Relaxed structures: Pm-3m NdB6(111) on Fm-3m Cu(100)

3 cells of NdB6(111) on 14 of Cu(100), with [10-1] along [01-3]; the film is strained by +4.7% and −3.7% in the plane and −0.2% along its normal. The learned potential PET-MAD placed the film on the substrate, for up to three pairs of terminations. DFT then relaxed up to 6 Å on each side of the interface, with the rest of the substrate held and the rest of the film rigid, and the same atoms of each slab alone.

The interface (90 B, 98 Cu and 15 Nd atoms), relaxed in r2SCAN+rVV10:
203
Lattice="2.5239 5.0479 0 -15.1436 5.0479 0 0 0 35.84" pbc="T T F"
Cu -5.048 2.523 6.585
Cu -2.524 2.523 6.585
Cu 0 2.523 6.585
Cu -12.62 5.047 6.585
Cu -10.096 5.047 6.585
Cu -7.572 5.047 6.585
Cu -5.048 5.047 6.585
Cu -2.524 5.047 6.585
Cu 0 5.047 6.585
Cu 2.524 5.047 6.585
Cu -12.62 7.571 6.585
Cu -10.096 7.571 6.585
Cu -7.572 7.571 6.585
Cu -5.048 7.571 6.585
Cu -1.263 1.261 8.303
Cu -8.834 3.784 8.303
Cu -6.311 3.785 8.303
Cu -3.787 3.785 8.303
Cu -1.263 3.785 8.303
Cu 1.261 3.784 8.303
Cu -13.882 6.308 8.303
Cu -11.358 6.308 8.303
Cu -8.834 6.308 8.303
Cu -6.311 6.308 8.303
Cu -3.787 6.308 8.303
Cu -1.263 6.308 8.303
Cu -11.358 8.832 8.303
Cu -8.834 8.832 8.303
Cu 0.001 0.001 10.081
Cu -7.571 2.525 10.081
Cu -5.047 2.525 10.081
Cu -2.523 2.525 10.081
Cu 0.001 2.525 10.081
Cu -12.619 5.049 10.081
Cu -10.095 5.049 10.081
Cu -7.571 5.049 10.081
Cu -5.047 5.049 10.081
Cu -2.523 5.049 10.081
Cu 0.001 5.049 10.081
Cu -12.619 7.573 10.081
Cu -10.095 7.573 10.081
Cu -7.571 7.573 10.081
Cu -3.786 1.262 11.834
Cu -1.262 1.262 11.834
Cu -11.358 3.786 11.834
Cu -8.834 3.786 11.834
Cu -6.31 3.786 11.834
Cu -3.786 3.786 11.834
Cu -1.262 3.786 11.834
Cu 1.262 3.786 11.834
Cu -13.882 6.31 11.834
Cu -11.358 6.31 11.834
Cu -8.834 6.31 11.834
Cu -6.31 6.31 11.834
Cu -3.786 6.31 11.834
Cu -11.358 8.834 11.834
Cu -5.037 5.041 13.55
Cu -7.562 2.533 13.592
Cu -5.046 2.527 13.621
Cu -2.524 2.519 13.615
Cu -0.01 2.522 13.63
Cu -2.515 5.011 13.588
Cu 0.01 5.028 13.607
Cu -12.614 5.054 13.622
Cu -10.116 5.073 13.582
Cu -7.581 5.057 13.556
Cu -12.615 7.573 13.634
Cu -10.098 7.591 13.603
Cu -7.577 7.602 13.611
Cu -12.623 10.083 13.631
Cu -8.838 3.866 15.327
Cu -6.309 3.868 15.332
Cu -3.78 6.24 15.32
Cu -8.827 6.321 15.317
Cu -6.3 6.276 15.283
Cu -1.275 6.272 15.308
Cu -1.294 1.254 15.43
Cu -11.33 3.832 15.412
Cu -3.825 3.825 15.414
Cu -1.292 3.761 15.441
Cu 1.255 3.787 15.426
Cu -13.887 6.306 15.352
Cu -11.315 6.317 15.447
Cu -11.315 8.803 15.425
Cu -5.049 7.537 16.872
Cu -5.25 2.587 17.04
Cu -7.387 7.598 17.047
Cu -2.779 2.475 17.142
Cu -7.559 5.104 17.122
Cu -0.071 2.507 17.174
Cu -12.656 5.064 17.17
Cu -2.453 5.09 17.174
Cu -9.849 7.539 17.205
Cu -12.556 7.576 17.165
Cu -12.596 10.078 17.161
Cu -10.089 5.024 17.326
Cu 0.012 5.04 17.257
Cu -4.959 5.095 17.61
B -8.837 6.196 18.714
B 0.466 1.237 18.84
B 1.253 2.753 18.85
B -1.123 6.248 18.79
B -2.874 6.339 18.808
B -4.461 2.725 18.897
B -12.96 6.34 18.905
B -7.12 6.343 18.864
B -8.17 7.755 18.918
Nd -1.715 3.389 19.549
Nd -7.857 3.462 19.506
Nd -11.186 8.549 19.575
B -0.685 0.598 19.849
B -4.802 4.09 19.797
B -11.758 5.619 19.84
B -9.995 5.596 19.774
B -5.862 5.627 19.77
B 0.076 5.565 19.801
B -4.064 5.71 19.789
B -10.836 4.069 19.86
B 1.051 4.085 19.852
B -5.782 4.584 21.199
B -4.016 4.681 21.248
B -5.006 6.148 21.235
B -1.633 1.093 21.272
B -11.693 4.625 21.287
B -9.933 4.63 21.272
B 0.121 4.587 21.276
B 1.871 4.648 21.309
B -10.857 6.152 21.255
Nd -4.634 1.763 21.547
Nd -13.906 6.798 21.647
Nd -8.044 6.774 21.603
B -1.861 2.437 22.233
B -8.713 3.931 22.2
B -6.943 3.978 22.222
B -2.815 3.954 22.196
B -11.088 7.488 22.236
B -5.231 7.479 22.219
B -12.07 8.986 22.234
B -1.053 3.984 22.256
B -10.317 9.052 22.278
B -8.677 2.922 23.635
B -2.798 2.93 23.633
B -7.877 4.474 23.642
B -12.038 7.963 23.649
B -6.917 2.971 23.663
B -1.037 2.973 23.681
B -1.995 4.474 23.655
B -10.283 8.021 23.689
B -11.246 9.512 23.679
Nd -10.938 5.141 24.096
Nd -5.048 5.141 24.096
Nd 0.841 5.142 24.096
B -5.703 2.271 24.598
B -3.956 2.305 24.622
B 0.186 2.271 24.598
B -13.99 5.817 24.614
B -8.1 5.817 24.614
B -2.211 5.817 24.614
B -9.068 7.319 24.598
B -13.211 7.353 24.622
B -7.321 7.353 24.622
B 0.23 1.257 26.044
B -9.024 6.305 26.044
B -3.135 6.305 26.044
B -4.871 2.804 26.05
B 1.018 2.804 26.05
B -13.156 6.345 26.061
B -7.267 6.345 26.061
B -1.378 6.345 26.061
B -8.236 7.851 26.05
Nd -7.855 3.441 26.457
Nd -1.966 3.441 26.457
Nd -11.221 8.489 26.457
B -0.931 0.632 27.042
B -10.963 4.158 27.032
B -5.074 4.158 27.032
B 0.815 4.158 27.032
B -11.916 5.641 27.007
B -6.027 5.642 27.007
B -0.138 5.641 27.007
B -10.186 5.68 27.042
B -4.297 5.68 27.042
B -1.85 1.116 28.508
B -11.886 4.65 28.49
B -5.997 4.65 28.49
B -10.171 4.686 28.526
B -4.282 4.686 28.526
B -0.107 4.65 28.49
B 1.608 4.686 28.526
B -11.104 6.163 28.508
B -5.215 6.163 28.508
Nd -4.825 1.744 28.811
Nd -14.079 6.792 28.811
Nd -8.19 6.792 28.811
B -2.098 2.567 29.227
B -8.871 3.931 29.231
B -2.981 3.931 29.231
B -7.266 3.993 29.23
B -1.377 3.993 29.23
B -11.352 7.614 29.227
B -5.463 7.614 29.227
B -12.236 8.978 29.231
B -10.632 9.041 29.23

The strained slab of Pm-3m NdB6(111) alone (90 B and 15 Nd atoms), relaxed in r2SCAN+rVV10:
105
Lattice="2.5239 5.0479 0 -15.1436 5.0479 0 0 0 24" pbc="T T F"
B 0.616 1.238 6.912
B -3.666 1.321 6.916
B -4.541 2.685 6.924
B -8.639 6.285 6.913
B -2.75 6.286 6.913
B -12.92 6.369 6.916
B -7.031 6.369 6.916
B -13.796 7.733 6.924
B -7.907 7.733 6.924
Nd -7.76 3.516 7.43
Nd -1.871 3.516 7.43
Nd -11.125 8.564 7.43
B -11.635 5.61 7.647
B -5.746 5.61 7.647
B 0.144 5.61 7.647
B -0.647 0.608 7.697
B -10.702 4.117 7.68
B -4.813 4.117 7.68
B 1.076 4.117 7.68
B -9.901 5.656 7.697
B -4.012 5.656 7.697
B -1.592 1.106 9.13
B -11.636 4.612 9.119
B -5.747 4.612 9.119
B 0.143 4.612 9.119
B -10.846 6.154 9.13
B -4.957 6.154 9.13
B -9.887 4.654 9.167
B -3.998 4.654 9.167
B 1.891 4.654 9.167
Nd -4.69 1.801 9.682
Nd -13.944 6.849 9.682
Nd -8.055 6.849 9.682
B -1.817 2.446 10.105
B -8.673 3.949 10.101
B -2.784 3.949 10.101
B -6.909 4.001 10.118
B -1.019 4.001 10.118
B -11.072 7.493 10.105
B -5.183 7.493 10.105
B -12.039 8.997 10.101
B -10.274 9.049 10.118
B -8.626 2.934 11.53
B -2.736 2.934 11.53
B -7.834 4.479 11.541
B -1.945 4.479 11.541
B -11.991 7.982 11.53
B -11.199 9.527 11.541
B -6.872 2.981 11.555
B -0.982 2.981 11.555
B -10.237 8.029 11.555
Nd -10.887 5.15 11.986
Nd -4.998 5.15 11.986
Nd 0.891 5.15 11.986
B -5.652 2.279 12.487
B -3.905 2.314 12.511
B 0.237 2.279 12.487
B -13.939 5.825 12.503
B -8.05 5.825 12.503
B -2.161 5.826 12.503
B -9.018 7.327 12.487
B -13.16 7.362 12.511
B -7.271 7.362 12.511
B 0.281 1.266 13.933
B -4.82 2.812 13.94
B 1.069 2.812 13.94
B -8.974 6.313 13.933
B -3.084 6.313 13.933
B -8.186 7.86 13.94
B -3.851 1.305 13.95
B -13.105 6.353 13.95
B -7.216 6.353 13.95
Nd -7.805 3.449 14.346
Nd -1.916 3.449 14.346
Nd -11.17 8.497 14.346
B -0.881 0.64 14.932
B -10.912 4.166 14.921
B -5.023 4.166 14.921
B 0.866 4.166 14.921
B -11.865 5.65 14.896
B -5.976 5.65 14.896
B -0.087 5.65 14.896
B -10.135 5.688 14.932
B -4.246 5.688 14.932
B -1.799 1.124 16.398
B -11.835 4.658 16.38
B -10.12 4.694 16.416
B -5.946 4.658 16.38
B -4.231 4.695 16.416
B -0.057 4.658 16.38
B 1.658 4.694 16.416
B -11.054 6.172 16.398
B -5.165 6.172 16.398
Nd -4.774 1.753 16.701
Nd -14.029 6.8 16.701
Nd -8.139 6.8 16.701
B -2.047 2.575 17.117
B -8.82 3.939 17.12
B -2.931 3.939 17.12
B -7.216 4.002 17.119
B -1.326 4.002 17.119
B -11.301 7.623 17.117
B -5.412 7.623 17.117
B -12.185 8.987 17.12
B -10.581 9.05 17.119
